Relaxed point defects in AgGaTeSe (I212121)

Each is one defect in a periodic cell, named by the atoms that it adds and removes. Nearby atoms may have rearranged, and its site needn't be the most stable one. Unless it was free, the lattice is the bulk crystal's, which may come from another functional.

One interstitial F atom (Ag12FGa12Se12Te12, charge -1), relaxed in r2SCAN+rVV10:
49
Lattice="-3.027 -9.4271 -5.7189 3.027 -9.4271 5.7189 -12.1082 0 0" pbc="T T T"
Ga -6.276 -11.204 -4.549
Ga -12.088 -11.029 -4.35
Ag -2.956 -7.912 -4.405
Ag -8.951 -7.726 -4.382
Te -4.735 -9.476 -2.988
Te -10.654 -9.385 -2.905
Te -1.465 -12.488 -2.752
Te -13.534 -6.265 -2.838
Te -7.474 -6.163 -2.716
Te -7.55 -12.475 -2.621
Ga -12.173 -14.194 -1.363
Ga -6.097 -14.186 -1.365
Ga -12.148 -7.893 -1.375
Ga -6.039 -7.897 -1.387
Ag -3.171 -4.695 -1.387
Ag -3.274 -10.927 -1.22
Ag -9.294 -4.631 -1.202
Ag -9.309 -10.896 -1.077
Se -7.574 -15.575 -0.017
Se -1.506 -15.575 0.016
Se -10.594 -12.937 -0.002
Se -4.54 -12.923 -0.004
Se -7.533 -9.231 0.03
Se -1.546 -9.231 -0.033
Se -10.591 -6.603 -0.006
Se -4.538 -6.56 -0.006
Se -7.604 -2.986 0.046
Se -1.472 -2.986 -0.048
F -4.539 -2.936 -0.004
Se -10.593 -0.289 -0.002
Se -4.54 -0.072 -0.003
Ag 0.231 -10.895 1.073
Ag -5.804 -10.929 1.213
Ag 0.214 -4.639 1.194
Ga -9.015 -14.193 1.362
Ga -2.987 -14.188 1.361
Ga -9.04 -7.894 1.371
Ga -3.043 -7.896 1.381
Ag -5.911 -4.706 1.379
Te -1.537 -12.469 2.612
Te -7.618 -12.483 2.747
Te -1.608 -6.163 2.713
Te -7.654 -6.266 2.836
Te -10.534 -9.383 2.902
Te -4.348 -9.474 2.981
Ga -9.102 -11.025 4.347
Ag -6.123 -7.91 4.405
Ag -0.128 -7.723 4.379
Ga -2.807 -11.201 4.543

One interstitial F atom (Ag12FGa12Se12Te12, charge +1), loosely relaxed in r2SCAN+rVV10:
49
Lattice="-3.027 -9.4271 -5.7189 3.027 -9.4271 5.7189 -12.1082 0 0" pbc="T T T"
Ga -12.124 -10.862 -4.485
Ag -8.65 -7.904 -4.494
Ag -2.781 -7.846 -4.433
Ga -5.996 -11.109 -4.235
Te -10.739 -9.207 -3.028
Te -4.654 -9.305 -2.914
Te -13.562 -6.086 -2.837
Te -7.531 -12.562 -2.686
Te -1.526 -12.2 -2.743
Te -7.58 -6.204 -2.67
Ag -9.078 -10.644 -1.473
Ga -12.452 -14.561 -1.405
Ga -12.229 -7.8 -1.398
Ga -6.073 -14.222 -1.311
Ga -6.094 -7.83 -1.298
Se -11.564 -12.387 -1.101
Ag -3.084 -4.571 -1.105
Ag -3.418 -10.804 -1.037
Ag -9.289 -4.637 -1.048
Se -4.481 -12.946 0.016
Se -1.59 -9.137 -0.015
Se -10.581 -6.668 0.003
Se -4.556 -6.49 0.037
Se -4.476 -0.45 0.018
Se -1.683 -15.771 0.099
Se -7.405 -15.694 0.059
Se -7.466 -9.293 0.081
Se -7.584 -2.919 0.058
F -9.663 -13.321 0.198
Se -1.36 -3.004 0.179
Ag -0.028 -11.046 1.058
Ag -5.713 -10.995 1.231
Ag 0.38 -4.72 1.316
Ag -5.958 -4.649 1.284
Ga -9.083 -8.035 1.361
Ga -2.998 -7.778 1.392
Ga -8.726 -14.268 1.486
Ga -3.028 -14.24 1.473
Te -7.763 -6.267 2.743
Te -1.561 -12.568 2.815
Te 1.471 -9.545 2.807
Te -1.525 -6.175 2.807
Te -7.506 -12.471 2.86
Te -4.428 -9.321 2.95
Ga -9.154 -11.072 4.323
Ga -3.063 -11.053 4.344
Ag -0.246 -7.979 4.399
Ag -6.169 -7.692 4.437
Se -7.609 -9.635 5.563

One interstitial F atom (Ag12FGa12Se12Te12, atomic moments summing to 0.7 μB), loosely relaxed in r2SCAN+rVV10:
49
Lattice="-3.027 -9.4271 -5.7189 3.027 -9.4271 5.7189 -12.1082 0 0" pbc="T T T"
Ag -8.591 -7.883 -4.52
Ag -2.808 -7.807 -4.489
Ga -12.144 -10.981 -4.375
Ga -6.016 -11.08 -4.262
Te -10.733 -9.209 -3.093
Te -1.681 -12.497 -2.996
Te -4.633 -9.312 -2.928
Te -13.523 -6.137 -2.827
Te -7.513 -12.536 -2.691
Te -7.541 -6.197 -2.685
Ga -12.397 -14.19 -1.436
Ag -9.151 -10.707 -1.413
Ga -12.212 -7.894 -1.399
Ga -6.056 -14.203 -1.329
Ga -6.098 -7.866 -1.312
Ag -3.256 -10.961 -1.246
Ag -3.195 -4.705 -1.201
Ag -9.227 -4.666 -1.012
Se -11.419 -12.123 -0.887
Se -10.637 -0.278 -0.074
Se -7.335 -15.738 0.028
Se -4.523 -12.894 0.03
Se -1.631 -9.186 -0.026
Se -10.578 -6.699 -0.028
Se -1.549 -2.982 0.005
Se -4.461 -0.409 -0.025
Se -1.572 -15.581 0.063
Se -7.524 -9.264 0.079
Se -4.589 -6.537 0.064
Se -7.549 -2.941 0.101
F -9.469 -13.439 0.183
Ag 0.092 -4.785 0.989
Ag -0.016 -10.942 1.247
Ag -5.824 -10.977 1.269
Ag -5.951 -4.688 1.348
Ga -3.026 -14.198 1.435
Ga -9.055 -7.935 1.423
Ga -3.018 -7.827 1.401
Ga -8.633 -14.36 1.523
Te -1.609 -12.538 2.834
Te -1.539 -6.2 2.789
Te -7.508 -12.509 2.918
Te 1.52 -9.432 2.902
Te -7.73 -6.213 2.866
Te -4.471 -9.334 2.972
Ga -9.155 -11.061 4.339
Ga -3.092 -11.045 4.377
Ag -0.172 -7.835 4.504
Ag -6.209 -7.74 4.529
